Relaxed structures: Gd on InGaAs2(001)

The contact is strained to fit the semiconductor's face, in one or more orientations, and the learned potential PET-MAD chose the terminations. DFT then relaxed each cell, with the semiconductor's middle held.

A periodic cell with two interfaces (As62Ga29Gd44In24), relaxed in r2SCAN:
159
Lattice="4.1541 8.3083 0 -8.3083 8.3083 0 -6.2845 1.1428 40.2443" pbc="T T T"
Ga 0 0 0
Ga -4.154 4.154 0
Ga 0 4.154 0
Ga -4.154 8.308 0
Ga 0 8.308 0
Ga -4.154 12.462 0
As -2.077 4.154 1.363
As -6.231 8.308 1.363
As -2.077 8.308 1.363
As 2.077 8.308 1.363
As -6.231 12.462 1.363
As -2.077 12.462 1.363
In -2.077 2.077 2.96
In -6.231 6.231 2.96
In -2.077 6.231 2.96
In 2.077 6.231 2.96
In -6.231 10.385 2.96
In -2.077 10.385 2.96
As 0 2.077 4.557
As -4.154 6.231 4.557
As 0 6.231 4.557
As -4.154 10.385 4.557
As 0 10.385 4.557
As -4.154 14.539 4.557
Ga -4.154 4.154 5.92
Ga 0 4.154 5.92
Ga -8.308 8.308 5.92
Ga -4.154 8.308 5.92
Ga 0 8.308 5.92
Ga -4.154 12.462 5.92
As -2.099 4.204 7.249
As -2.093 8.435 7.197
As 2.065 8.329 7.318
As -2.063 12.537 7.303
As -6.218 12.583 7.326
As -6.198 8.427 7.35
In -1.947 6.381 8.77
In -2.09 2.137 8.877
In -6.097 6.323 8.912
In -1.987 10.468 8.918
In -6.043 10.579 8.957
In -6.119 14.623 9.035
As -8.212 10.536 10.533
As -4.066 14.627 10.769
As -4.141 6.487 10.959
As 0.455 6.917 11.031
As -4.204 10.64 11.026
As -3.748 2.381 11.083
Gd -1.29 4.66 11.149
Gd -1.977 8.535 11.337
Gd -1.902 12.527 11.527
Gd -6.285 8.494 11.561
Gd -9.984 8.779 12.01
Ga -4.911 12.897 12.541
Ga -3.258 3.861 13.097
Ga -7.225 14.042 13.093
Ga -7.086 11.465 13.162
Ga -7.639 6.882 13.674
Gd -4.481 6.45 13.902
Gd -4.281 10.128 13.944
As -2.004 8.312 14.125
Ga -2.993 12.798 14.321
As -2.216 2.024 14.548
Gd -1.079 4.715 15.06
Gd 0.686 7.876 15.147
Gd -7.741 9.459 15.111
Gd -0.883 11.089 15.254
Gd -5.742 13.215 15.603
As -5.251 8.662 16.438
Gd -2.618 7.61 16.735
Gd -6.643 6.027 16.773
As -3.666 4.892 16.994
As -9.214 7.574 16.982
As -7.902 11.971 17.346
Gd -2.16 1.994 17.482
As -0.731 9.475 17.674
Gd -3.828 10.708 18.205
Gd -7.541 15.013 18.192
Gd -7.436 9.286 18.547
Gd -4.679 6.961 19.099
Gd -4.853 3.581 19.471
Gd -1.6 4.718 19.503
Gd -8.288 6.269 19.988
Gd -6.451 12.193 19.993
Gd -1.902 8.722 20.186
Gd -10.152 9.773 21.249
Gd -5.723 8.874 21.356
As -5.796 5.722 21.477
Gd -7.785 14.798 21.527
Gd -3.387 11.371 22.117
Gd -3.13 6.795 22.374
As -5.299 13.482 22.674
Gd -4.005 3.925 23.039
Gd -7.588 11.708 23.221
Gd -0.583 9.029 23.347
Gd -6.715 6.482 24.091
As -5.929 9.53 24.112
As -10.261 10.352 24.197
Ga -2.044 11.264 24.64
Gd -6.436 15.476 24.562
Gd -9.675 13.751 25.119
As -4.114 5.989 25.315
Gd -3.461 8.774 25.375
Gd -4.666 12.174 25.688
As -8.421 6.992 26.238
As -0.529 7.929 26.226
Gd -8.085 9.827 26.208
Ga -7.337 12.667 26.426
Gd -3.753 2.307 26.536
Ga -5.842 4.549 26.467
As -4.431 9.686 27.808
Ga -9.629 12.465 27.766
Gd -6.47 15.285 28.108
Gd -6.231 7.068 28.234
Ga -10.118 9.981 28.502
Gd -2.181 7.134 28.568
Gd -6.519 3.278 28.999
Gd -6.219 11.614 29.047
As -8.421 5.445 29.349
As -12.572 9.541 29.547
As -4.3 5.422 29.611
As -8.082 9.366 29.713
As -8.368 13.625 29.71
In -4.283 7.725 31.25
In -4.161 3.324 31.33
In -8.335 7.203 31.37
In -4.202 10.762 31.381
In -8.431 15.769 31.419
In -8.362 11.51 31.466
As -6.29 3.222 32.926
As -10.446 7.382 32.931
As -6.267 7.357 32.98
As -2.232 7.372 32.962
As -10.457 11.529 32.962
As -6.212 11.525 32.972
Ga -6.284 5.297 34.324
Ga -10.439 9.451 34.324
Ga -6.284 9.451 34.324
Ga -2.13 9.451 34.324
Ga -10.439 13.605 34.324
Ga -6.284 13.605 34.324
As -8.362 5.297 35.687
As -4.207 5.297 35.687
As -12.516 9.451 35.687
As -8.362 9.451 35.687
As -4.207 9.451 35.687
As -8.362 13.605 35.687
In -8.362 7.374 37.284
In -4.207 7.374 37.284
In -12.516 11.528 37.284
In -8.362 11.528 37.284
In -4.207 11.528 37.284
In -8.362 15.682 37.284
As -6.284 3.22 38.882
As -10.439 7.374 38.882
As -6.284 7.374 38.882
As -10.439 11.528 38.882
As -6.284 11.528 38.882
As -10.439 15.682 38.882

A periodic cell with two interfaces (As64Ga30Gd41In24), relaxed in r2SCAN:
159
Lattice="4.1541 4.1541 0 -12.4624 12.4624 0 -4.837 -0.8302 40.5666" pbc="T T T"
Ga 0 0 0
Ga -4.154 4.154 0
Ga 0 4.154 0
Ga -8.308 8.308 0
Ga -4.154 8.308 0
Ga -8.308 12.462 0
As -2.077 4.154 1.363
As 2.077 4.154 1.363
As -6.231 8.308 1.363
As -2.077 8.308 1.363
As -10.385 12.462 1.363
As -6.231 12.462 1.363
In -2.077 2.077 2.96
In -6.231 6.231 2.96
In -2.077 6.231 2.96
In -10.385 10.385 2.96
In -6.231 10.385 2.96
In -10.385 14.54 2.96
As 0 2.077 4.557
As -4.154 6.231 4.557
As 0 6.231 4.557
As -8.308 10.385 4.557
As -4.154 10.385 4.557
As -8.308 14.54 4.557
Ga -4.154 4.154 5.92
Ga 0 4.154 5.92
Ga -8.308 8.308 5.92
Ga -4.154 8.308 5.92
Ga -12.462 12.462 5.92
Ga -8.308 12.462 5.92
As -2.085 8.294 7.245
As -6.217 8.366 7.191
As -2.083 4.123 7.267
As 2.077 4.118 7.349
As -10.382 12.415 7.331
As -6.234 12.446 7.308
In -6.12 6.297 8.71
In -2.252 6.206 8.834
In -2.148 2.089 8.933
In -6.161 10.32 8.881
In -10.224 10.335 8.97
In -10.41 14.466 8.984
As -3.979 10.637 10.312
As -0.208 6.189 10.392
As -4.252 6.361 10.562
As -8.273 14.377 10.555
As -0.009 1.755 10.734
As -8.231 9.899 10.79
Ga -3.341 8.552 11.426
Gd -6.416 12.122 11.769
Ga -4.657 4.274 12.016
Gd -2.504 2.054 12.276
Ga -9.481 13.318 12.46
Ga 1.145 3.03 12.645
Ga -9.507 10.831 12.733
Gd -12.377 12.021 12.803
Gd -6.882 7.727 12.997
As -4.913 9.819 13.193
As -4.932 6.09 14.299
Gd -2.838 8.128 14.329
Ga -7.843 12.002 14.253
As -0.61 2.338 14.493
As -0.689 6.267 14.765
Gd -2.841 4.265 14.976
Gd -10.236 13.688 15.221
Gd -10.186 9.867 15.473
Gd 1.276 4.476 15.567
As -7.679 8.322 15.762
Gd -5.591 10.448 15.864
As -12.375 11.719 15.871
As -8.268 12.036 16.768
Gd -5.628 6.609 17.048
As -3.513 8.662 17.057
Gd -0.404 1.894 17.473
Gd -1.33 6.716 17.542
Gd -9.38 14.831 18.331
Gd -7.981 9.373 18.375
Gd -10.639 11.877 18.479
Gd -2.483 3.799 19.415
Gd -11.068 8.358 19.406
Gd 0.841 4.599 19.544
Gd -4.334 9.636 19.602
Gd -12.622 13.658 20.82
Gd -4.488 6.077 21.048
Gd -5.459 2.822 21.053
Gd -7.067 8.236 21.412
Gd -9.481 10.901 21.476
Gd -13.11 10.113 21.928
As -2.817 1.985 22.093
Gd -10.527 7.697 22.753
Gd -0.828 4.017 23.116
Gd -7.735 4.984 23.195
As -11.424 13.999 23.395
As -2.543 6.337 23.53
As -5.634 6.932 23.627
Gd -13.921 12.714 24.234
Gd -4.249 3.491 24.459
Gd -7.343 8.952 24.591
As -12.017 9.997 24.815
As -9.19 6.569 25.098
Gd -9.968 12.049 25.062
As -4.043 0.842 25.727
Ga -1.609 3.094 25.995
Gd -4.025 7.17 26.106
Gd -10.64 8.322 26.747
Ga -5.681 4.637 26.87
Ga -1.909 0.808 26.958
As -8.367 10.158 26.962
Ga -3.234 4.52 27.272
Gd -7.471 6.874 27.415
Ga -5.884 9.45 27.423
As -10.963 12.926 27.542
Gd -13.059 10.784 27.675
Gd -4.828 1.851 28.364
Gd -12.714 14.572 29.081
Gd -9.415 11.378 29.338
As -14.871 12.469 29.318
As -11.336 9.129 29.423
Gd -4.852 5.588 29.587
Ga -9.869 6.965 29.595
As -6.912 3.432 29.869
As -2.628 3.678 29.872
As -7.386 7.386 30.209
In -6.944 9.678 31.534
In -11.013 13.395 31.511
In -2.634 1.541 31.629
In -7.134 5.286 31.832
In -2.597 5.644 31.769
In -11.152 10.376 31.912
As -4.845 5.409 33.22
As -8.99 9.577 33.238
As -4.7 1.26 33.278
As -13.21 9.566 33.299
As -13.054 13.715 33.266
As -9.169 5.364 33.353
Ga -4.837 3.324 34.646
Ga -0.683 3.324 34.646
Ga -8.991 7.478 34.646
Ga -4.837 7.478 34.646
Ga -13.145 11.632 34.646
Ga -8.991 11.632 34.646
As -6.914 3.324 36.009
As -2.76 3.324 36.009
As -11.068 7.478 36.009
As -6.914 7.478 36.009
As -15.222 11.632 36.009
As -11.068 11.632 36.009
In -2.76 1.247 37.607
In -6.914 5.401 37.607
In -2.76 5.401 37.607
In -11.068 9.555 37.607
In -6.914 9.555 37.607
In -11.068 13.709 37.607
As -4.837 1.247 39.204
As -8.991 5.401 39.204
As -4.837 5.401 39.204
As -13.145 9.555 39.204
As -8.991 9.555 39.204
As -13.145 13.709 39.204
